Relaxed surfaces of La2IrRhO6 (C2/m)

Miller indices refer to the conventional cell with roughly a = 9.8 Å, b = 3.3 Å, c = 7.6 Å, beta = 90.2°. A slab's termination, or an adsorbate's site, needn't be the most stable one. Unless it was free, the lattice is the bulk crystal's, which may come from another functional.

A (010) slab (7 Ir, 14 La, 42 O and 7 Rh atoms), relaxed in r2SCAN:
70
Lattice="7.648 0 0 0.0284 9.7472 0 0 0 25.647" pbc="T T F"
O 0.638 8.961 6.814
O 5.915 1.326 7.237
La 5.762 3.955 7.266
La 1.96 7.183 7.755
O 4.243 6.075 7.903
O 7.426 6.101 7.919
Ir 7.164 0.072 7.988
O 0.263 3.518 8.034
O 3.658 3.473 8.078
Rh 4.688 0.127 8.234
La 1.936 2.461 9.219
La 5.797 7.24 9.283
O 3.529 8.52 9.391
O 5.8 4.197 9.547
Ir 0.079 4.862 9.547
O 1.966 5.577 9.455
O 0.463 8.505 9.47
O 7.326 1.135 9.622
Rh 3.861 4.859 9.557
O 4.082 1.215 9.698
O 1.899 0.701 11.111
La 5.731 2.398 11.059
La 2.017 7.314 11.132
O 5.783 8.941 11.115
O 0.388 3.592 11.172
O 3.484 3.585 11.18
O 4.233 6.137 11.174
O 7.39 6.095 11.187
Ir 0.055 9.662 11.17
Rh 3.832 9.683 11.179
O 7.293 1.124 12.809
O 4.181 1.172 12.809
La 1.954 2.402 12.809
O 5.793 4.092 12.809
Ir 0.055 4.837 12.809
Rh 3.866 4.848 12.809
O 1.948 5.577 12.809
La 5.771 7.255 12.809
O 0.437 8.437 12.809
O 3.487 8.391 12.809
O 0.388 3.592 14.445
O 3.484 3.585 14.437
O 4.233 6.137 14.443
O 7.39 6.095 14.43
Ir 0.055 9.662 14.447
Rh 3.832 9.683 14.439
O 1.899 0.701 14.506
La 2.017 7.314 14.485
O 5.783 8.941 14.502
La 5.731 2.398 14.558
O 4.082 1.215 15.919
O 7.326 1.135 15.995
O 5.8 4.197 16.07
Ir 0.079 4.862 16.071
Rh 3.861 4.859 16.06
O 0.463 8.505 16.148
O 1.966 5.577 16.162
O 3.529 8.52 16.226
La 5.797 7.24 16.334
La 1.936 2.461 16.398
Rh 4.688 0.127 17.383
O 3.658 3.473 17.539
Ir 7.164 0.072 17.629
O 0.263 3.518 17.583
O 4.243 6.075 17.714
O 7.426 6.101 17.698
La 1.96 7.183 17.862
O 5.915 1.326 18.38
La 5.762 3.955 18.351
O 0.638 8.961 18.803

A (310) slab (5 Ir, 10 La, 30 O and 5 Rh atoms), relaxed in r2SCAN:
50
Lattice="6.9848 0 0 -0.0155 7.6479 0 0 0 26.1625" pbc="T T F"
La 1.969 1.938 7.898
O 4.298 1.926 7.919
O 6.775 0.314 8.193
O 6.8 3.515 8.276
Ir 4.807 0.059 8.54
Rh 4.765 3.799 8.558
O 2.663 4.104 8.716
O 2.671 7.398 8.704
La 0.813 5.728 8.874
O 5.39 5.768 8.937
La 6.46 1.94 10.128
O 1.872 1.914 10.189
O 4.379 0.327 10.48
O 4.401 3.478 10.525
Rh 2.356 3.83 10.775
Ir 2.344 7.647 10.759
O 0.326 4.218 11.029
O 0.313 7.285 11.027
O 2.92 5.74 11.27
La 5.358 5.73 11.319
La 4.064 1.922 12.52
O 6.447 1.913 12.537
O 2.055 0.337 12.824
O 2.054 3.464 12.837
Ir 0 0 13.081
Rh -0.008 3.824 13.081
O 4.915 4.183 13.326
O 4.914 7.311 13.339
O 0.522 5.735 13.625
La 2.905 5.726 13.642
La 1.611 1.918 14.844
O 4.049 1.908 14.893
O 6.656 0.363 15.136
O 6.643 3.43 15.133
Ir 4.625 0.001 15.403
Rh 4.614 3.818 15.387
O 2.569 4.17 15.637
O 2.59 7.321 15.683
La 0.509 5.708 16.034
O 5.097 5.734 15.973
O 1.579 1.88 17.225
La 6.157 1.92 17.289
O 4.307 3.544 17.447
O 4.298 0.25 17.459
Rh 2.205 3.849 17.605
Ir 2.162 7.589 17.622
O 0.169 4.133 17.887
O 0.194 7.334 17.969
O 2.671 5.722 18.243
La 5 5.71 18.265

A (101) slab (4 Ir, 8 La, 24 O and 4 Rh atoms), relaxed in r2SCAN:
40
Lattice="3.3357 0 0 0 12.407 0 0 0 26.7267" pbc="T T F"
O 1.668 10.259 7.937
O 0 7.686 8.024
O 1.668 1.117 8.348
Rh 0 2.301 8.786
La 0 11.606 8.754
La 0 5.47 8.948
Ir 1.668 8.507 8.908
O 1.668 3.662 9.104
O 0 9.305 9.916
O 1.668 6.718 9.976
O 0 1.82 10.826
O 1.668 11.677 10.796
O 0 4.961 11.398
Ir 0 0.029 11.814
La 1.668 9.273 11.804
La 1.668 3.117 11.892
Rh 1.668 6.165 11.929
O 0 7.372 12.383
O 0 10.66 12.835
O 1.668 0.769 12.883
O 0 3.069 13.844
O 1.668 5.585 13.892
O 1.668 8.873 14.344
La 0 0.721 14.834
Rh 0 10.079 14.798
Ir 1.668 3.809 14.913
La 0 6.971 14.923
O 1.668 11.283 15.329
O 1.668 2.017 15.901
O 0 4.568 15.93
O 1.668 6.939 16.811
O 0 9.526 16.751
O 0 0.175 17.623
Ir 0 7.737 17.818
La 1.668 10.775 17.779
Rh 1.668 1.537 17.941
La 1.668 4.639 17.972
O 0 2.72 18.379
O 1.668 8.559 18.703
O 0 5.985 18.79

A (11-1) slab (8 Ir, 16 La, 48 O and 8 Rh atoms), relaxed in r2SCAN:
80
Lattice="8.3437 0 0 1.3596 10.2121 0 0 0 27.3133" pbc="T T F"
O 2.837 0.872 8.148
O 1.437 4.452 8.203
O 2.195 9.474 8.248
Rh 4.64 0.792 8.317
O 3.658 5.828 8.293
O 6.04 2.061 8.821
O 6.586 7.331 8.909
La 4.275 7.86 8.89
La 3.789 3.613 9.071
La 7.828 3.531 9.235
La 8.519 8.507 9.234
Ir 1.361 0.734 9.327
Ir 1.934 5.857 9.373
O 5.889 4.76 9.937
O 6.702 10.078 9.886
O 7.962 0.4 10.304
O 8.503 5.517 10.333
O 1.739 2.583 10.418
O 2.318 7.678 10.509
Rh 6.261 1.423 10.818
Rh 6.788 6.483 10.769
O 2.33 0.242 10.988
O 2.962 5.305 11.015
O 4.411 2.361 11.114
O 4.985 7.424 11.137
O 7.262 2.984 11.737
O 7.819 8.104 11.651
La 5.729 9.444 12.098
Ir 2.701 1.857 12.164
La 0.913 4.315 12.237
La 5.122 4.366 12.175
Ir 3.307 6.944 12.219
La 1.585 9.422 12.252
O 6.519 0.681 12.739
O 7.141 5.787 12.745
O 0.981 1.32 13.173
O 1.543 6.454 13.158
O 3.041 3.502 13.417
O 3.679 8.608 13.455
Rh 8.128 7.402 13.631
Rh 7.563 2.265 13.682
O 3.669 1.059 13.858
O 4.307 6.164 13.896
O 6.367 8.346 14.141
O 5.804 3.212 14.155
O 8.551 3.879 14.568
O 9.172 8.985 14.574
La 5.763 0.244 15.061
Ir 4.04 2.722 15.095
La 2.225 5.3 15.139
La 6.435 5.351 15.076
Ir 4.646 7.809 15.149
La 1.618 0.222 15.215
O 8.429 6.682 15.576
O 7.873 1.562 15.662
O 2.362 2.243 16.176
O 2.937 7.305 16.199
O 4.385 4.361 16.298
O 5.017 9.424 16.326
Rh 0.559 3.183 16.545
Rh 9.43 8.243 16.496
O 5.029 1.989 16.804
O 5.609 7.083 16.895
O 7.188 4.15 16.98
O 7.73 9.267 17.009
O 1.459 4.906 17.376
O 2.005 9.8 17.427
Ir 5.413 3.809 17.941
Ir 5.986 8.933 17.986
La 7.172 1.159 18.079
La 7.863 6.135 18.078
La 3.559 6.053 18.242
La 3.072 1.806 18.423
O 0.762 2.335 18.404
O 1.307 7.605 18.492
O 3.689 3.838 19.02
Rh 2.707 8.874 18.996
O 5.153 0.192 19.065
O 5.911 5.214 19.111
O 4.51 8.794 19.166
